Relaxed surfaces of TbY2Ni6B6C3 (I4/mmm)

Miller indices refer to the conventional cell with roughly a = 3.5 Å, c = 31.3 Å. A slab's termination, or an adsorbate's site, needn't be the most stable one. Unless it was free, the lattice is the bulk crystal's, which may come from another functional.

A (116) slab (24 B, 12 C, 24 Ni, 4 Tb and 8 Y atoms), relaxed in RPBE:
72
Lattice="5.052 0 0 0 17.4765 0 0 0 23.5129" pbc="T T F"
B 0 4.816 7.898
B 0 10.639 7.88
B 0 16.467 7.89
C 0 0.407 8.232
C 0 6.233 8.238
C 0 12.058 8.216
Y 2.526 0.331 8.342
Y 2.526 6.159 8.347
Tb 2.526 11.989 8.315
Ni 1.242 3.336 8.441
Ni 3.81 3.336 8.441
Ni 1.241 9.159 8.431
Ni 3.811 9.159 8.431
Ni 1.241 14.985 8.431
Ni 3.811 14.985 8.431
B 0 1.738 8.93
B 0 7.566 8.932
B 0 13.386 8.918
B 2.526 3.773 9.943
B 2.526 9.596 9.93
B 2.526 15.417 9.931
Ni 1.263 2.147 10.607
Ni 3.789 2.147 10.607
C 2.526 5.118 10.632
Ni 1.263 7.976 10.607
Ni 3.789 7.976 10.607
Tb 0 10.949 10.643
C 2.526 10.945 10.612
Ni 1.262 13.796 10.598
Ni 3.79 13.796 10.598
Y 0 16.775 10.646
C 2.526 16.762 10.622
Y 0 5.128 10.654
B 2.526 0.629 11.29
B 2.526 6.464 11.297
B 2.526 12.285 11.287
B 0 2.608 12.223
B 0 8.429 12.226
B 0 14.25 12.216
Ni 1.263 1.09 12.906
Ni 3.789 1.09 12.906
Y 2.526 3.939 12.867
C 0 3.952 12.891
Ni 1.264 6.918 12.915
Ni 3.788 6.918 12.915
C 0 9.769 12.901
Tb 2.526 9.765 12.87
Ni 1.263 12.738 12.906
Ni 3.789 12.738 12.906
C 0 15.596 12.881
Y 2.526 15.586 12.859
B 0 5.297 13.582
B 0 11.118 13.583
B 0 16.941 13.57
B 2.526 1.5 14.583
B 2.526 7.328 14.595
B 2.526 13.148 14.581
Ni 1.285 5.729 15.082
Ni 3.767 5.729 15.082
Ni 1.285 11.555 15.082
Ni 3.767 11.555 15.082
Ni 1.284 17.378 15.072
Ni 3.768 17.378 15.072
Y 0 2.907 15.171
Tb 0 8.725 15.198
Y 0 14.555 15.166
C 2.526 2.83 15.281
C 2.526 8.656 15.297
C 2.526 14.481 15.275
B 2.526 4.247 15.623
B 2.526 10.075 15.633
B 2.526 15.898 15.615

A (116) slab with H added as an adsorbate (24 B, 12 C, 1 H, 24 Ni, 4 Tb and 8 Y atoms), relaxed in RPBE with the first 39 atoms held:
73
Lattice="5.052 0 0 0 17.4765 0 0 0 23.5129" pbc="T T F"
B 0 4.816 6.648
B 0 10.639 6.63
B 0 16.467 6.64
C 0 0.407 6.982
C 0 6.233 6.988
C 0 12.058 6.966
Y 2.526 0.331 7.092
Y 2.526 6.159 7.097
Tb 2.526 11.989 7.065
Ni 1.242 3.336 7.191
Ni 3.81 3.336 7.191
Ni 1.241 9.159 7.181
Ni 3.811 9.159 7.181
Ni 1.241 14.985 7.181
Ni 3.811 14.985 7.181
B 0 1.738 7.68
B 0 7.566 7.682
B 0 13.386 7.668
B 2.526 3.773 8.693
B 2.526 9.596 8.68
B 2.526 15.417 8.681
Ni 1.262 13.796 9.348
Ni 3.79 13.796 9.348
Ni 1.263 2.147 9.357
Ni 3.789 2.147 9.357
Y 0 5.128 9.404
C 2.526 5.118 9.382
Ni 1.263 7.976 9.357
Ni 3.789 7.976 9.357
Tb 0 10.949 9.393
C 2.526 10.945 9.362
Y 0 16.775 9.396
C 2.526 16.762 9.372
B 2.526 0.629 10.04
B 2.526 6.464 10.047
B 2.526 12.285 10.037
B 0 2.608 10.973
B 0 8.429 10.976
B 0 14.25 10.966
Y 2.526 3.937 11.619
C 0 3.951 11.642
Tb 2.526 9.753 11.608
C 0 15.595 11.63
Y 2.526 15.593 11.611
Ni 1.262 1.087 11.657
Ni 3.79 1.087 11.657
Ni 1.262 6.911 11.665
Ni 3.79 6.911 11.665
C 0 9.774 11.663
Ni 1.265 12.733 11.654
Ni 3.787 12.733 11.654
B 0 11.165 12.246
B 0 5.293 12.335
B 0 16.94 12.321
B 2.526 1.49 13.335
B 2.526 7.314 13.342
B 2.526 13.134 13.32
Ni 1.284 5.722 13.835
Ni 3.768 5.722 13.835
Ni 1.285 17.366 13.823
Ni 3.767 17.366 13.823
Y 0 2.895 13.92
Tb 0 8.696 13.93
Ni 1.275 11.535 13.85
Ni 3.777 11.535 13.85
Y 0 14.556 13.914
C 2.526 2.821 14.031
C 2.526 14.462 14.021
C 2.526 8.636 14.064
B 2.526 4.237 14.375
B 2.526 10.053 14.372
B 2.526 15.881 14.365
H 0 11.032 14.786

A (116) slab with H added as an adsorbate (24 B, 12 C, 1 H, 24 Ni, 4 Tb and 8 Y atoms), relaxed in RPBE with the first 39 atoms held:
73
Lattice="5.052 0 0 0 17.4765 0 0 0 23.5129" pbc="T T F"
B 0 4.816 6.648
B 0 10.639 6.63
B 0 16.467 6.64
C 0 0.407 6.982
C 0 6.233 6.988
C 0 12.058 6.966
Y 2.526 0.331 7.092
Y 2.526 6.159 7.097
Tb 2.526 11.989 7.065
Ni 1.242 3.336 7.191
Ni 3.81 3.336 7.191
Ni 1.241 9.159 7.181
Ni 3.811 9.159 7.181
Ni 1.241 14.985 7.181
Ni 3.811 14.985 7.181
B 0 1.738 7.68
B 0 7.566 7.682
B 0 13.386 7.668
B 2.526 3.773 8.693
B 2.526 9.596 8.68
B 2.526 15.417 8.681
Ni 1.262 13.796 9.348
Ni 3.79 13.796 9.348
Ni 1.263 2.147 9.357
Ni 3.789 2.147 9.357
Y 0 5.128 9.404
C 2.526 5.118 9.382
Ni 1.263 7.976 9.357
Ni 3.789 7.976 9.357
Tb 0 10.949 9.393
C 2.526 10.945 9.362
Y 0 16.775 9.396
C 2.526 16.762 9.372
B 2.526 0.629 10.04
B 2.526 6.464 10.047
B 2.526 12.285 10.037
B 0 2.608 10.973
B 0 8.429 10.976
B 0 14.25 10.966
Ni 3.789 1.102 11.647
Y 2.522 3.953 11.615
C 5.047 3.956 11.638
Tb 2.526 9.77 11.622
Y 2.52 15.572 11.602
C 5.042 15.593 11.636
Ni 1.266 1.079 11.674
Ni 1.263 6.921 11.665
Ni 3.787 6.924 11.666
C 0.002 9.77 11.653
Ni 1.264 12.735 11.655
Ni 3.793 12.733 11.652
B 5.049 5.298 12.332
B 0.006 11.118 12.337
B 0.016 16.95 12.294
B 2.548 1.528 13.323
B 2.523 7.335 13.346
B 2.536 13.169 13.324
Ni 1.275 5.741 13.835
Ni 3.762 5.737 13.833
Ni 1.287 11.569 13.838
Ni 3.773 11.564 13.831
Ni 1.297 17.384 13.824
Ni 3.789 17.394 13.785
Y 5.041 2.921 13.916
Tb 0.001 8.735 13.95
Y 5.035 14.534 13.897
C 2.519 2.848 14.032
C 2.527 8.665 14.047
C 2.501 14.486 14.03
B 2.513 4.266 14.379
B 2.529 10.084 14.382
B 2.545 15.908 14.415
H 1.625 16.477 15.205

A (116) slab with H added as an adsorbate (24 B, 12 C, 1 H, 24 Ni, 4 Tb and 8 Y atoms), relaxed in RPBE with the first 39 atoms held:
73
Lattice="5.052 0 0 0 17.4765 0 0 0 23.5129" pbc="T T F"
B 0 4.816 6.648
B 0 10.639 6.63
B 0 16.467 6.64
C 0 0.407 6.982
C 0 6.233 6.988
C 0 12.058 6.966
Y 2.526 0.331 7.092
Y 2.526 6.159 7.097
Tb 2.526 11.989 7.065
Ni 1.242 3.336 7.191
Ni 3.81 3.336 7.191
Ni 1.241 9.159 7.181
Ni 3.811 9.159 7.181
Ni 1.241 14.985 7.181
Ni 3.811 14.985 7.181
B 0 1.738 7.68
B 0 7.566 7.682
B 0 13.386 7.668
B 2.526 3.773 8.693
B 2.526 9.596 8.68
B 2.526 15.417 8.681
Ni 1.262 13.796 9.348
Ni 3.79 13.796 9.348
Ni 1.263 2.147 9.357
Ni 3.789 2.147 9.357
Y 0 5.128 9.404
C 2.526 5.118 9.382
Ni 1.263 7.976 9.357
Ni 3.789 7.976 9.357
Tb 0 10.949 9.393
C 2.526 10.945 9.362
Y 0 16.775 9.396
C 2.526 16.762 9.372
B 2.526 0.629 10.04
B 2.526 6.464 10.047
B 2.526 12.285 10.037
B 0 2.608 10.973
B 0 8.429 10.976
B 0 14.25 10.966
C 0 3.959 11.635
Y 2.526 3.956 11.614
Tb 2.526 9.771 11.622
C 0 15.593 11.634
Y 2.526 15.571 11.607
Ni 1.265 1.095 11.661
Ni 3.787 1.095 11.661
Ni 1.264 6.925 11.665
Ni 3.788 6.925 11.665
C 0 9.77 11.655
Ni 1.264 12.736 11.652
Ni 3.788 12.736 11.652
B 0 5.301 12.33
B 0 11.12 12.337
B 0 16.939 12.315
B 2.526 1.544 13.316
B 2.526 7.336 13.344
B 2.526 13.181 13.329
Ni 1.282 5.745 13.833
Ni 3.771 5.745 13.833
Ni 1.287 11.567 13.833
Ni 3.765 11.567 13.833
Ni 1.274 17.399 13.802
Ni 3.778 17.399 13.802
Y 0 2.938 13.917
Y 0 14.493 13.871
C 2.526 2.859 14.033
Tb 0 8.743 13.951
C 2.526 8.664 14.046
C 2.526 14.485 14.058
B 2.526 4.277 14.38
B 2.526 10.081 14.384
B 2.526 15.915 14.383
H 2.526 16.776 15.316
